Relaxed crystal structures

ThAuAs2 (I4/mmm), relaxed in r2SCAN:
{"group": "I4/mmm", "cell": {"a": 4.187, "c": 19.766}, "sites": [["Th", "4e", 0, 0, 0.1097], ["Au", "4d", 0, 0.5, 0.25], ["As", "4c", 0, 0.5, 0], ["As", "4e", 0, 0, 0.344]]}

CsAuAs (Cmce), relaxed in r2SCAN:
{"group": "Cmce", "cell": {"a": 7.075, "b": 9.587, "c": 13.184}, "sites": [["Cs", "8f", 0, 0.4916, 0.157], ["Au", "8c", 0.25, 0.25, 0], ["As", "8f", 0, 0.0935, 0.0667]]}

CsAu2As (Imma), relaxed in r2SCAN:
{"group": "Imma", "cell": {"a": 8.06, "b": 9.418, "c": 8.026}, "sites": [["Cs", "4b", 0, 0, 0.5], ["Au", "4a", 0, 0, 0], ["Au", "4c", 0.25, 0.25, 0.25], ["As", "4e", 0, 0.25, 0.0784]]}

CsAu2As (I41/amd), relaxed in r2SCAN:
{"group": "I4_1/amd", "origin": 2, "cell": {"a": 8.763, "c": 8.246}, "sites": [["Cs", "4b", 0, 0.25, 0.375], ["Au", "8c", 0, 0, 0], ["As", "4a", 0, 0.75, 0.125]]}

Cs3Au3As2 (Cmce), relaxed in r2SCAN:
{"group": "Cmce", "cell": {"a": 7.161, "b": 19.989, "c": 7.912}, "sites": [["Cs", "4b", 0, 0, 0.5], ["Cs", "8f", 0, 0.1989, 0.6049], ["Au", "4a", 0, 0, 0], ["Au", "8e", 0.25, 0.1297, 0.25], ["As", "8f", 0, 0.1237, 0.0312]]}

Cs3Au3As2 (Cmcm), relaxed in r2SCAN:
{"group": "Cmcm", "cell": {"a": 20.096, "b": 7.88, "c": 7.118}, "sites": [["Cs", "4c", 0, 0.7413, 0.25], ["Cs", "8g", 0.1996, 0.6466, 0.25], ["Au", "4c", 0, 0.2306, 0.25], ["Au", "8e", 0.1293, 0, 0], ["As", "8g", 0.1238, 0.222, 0.25]]}
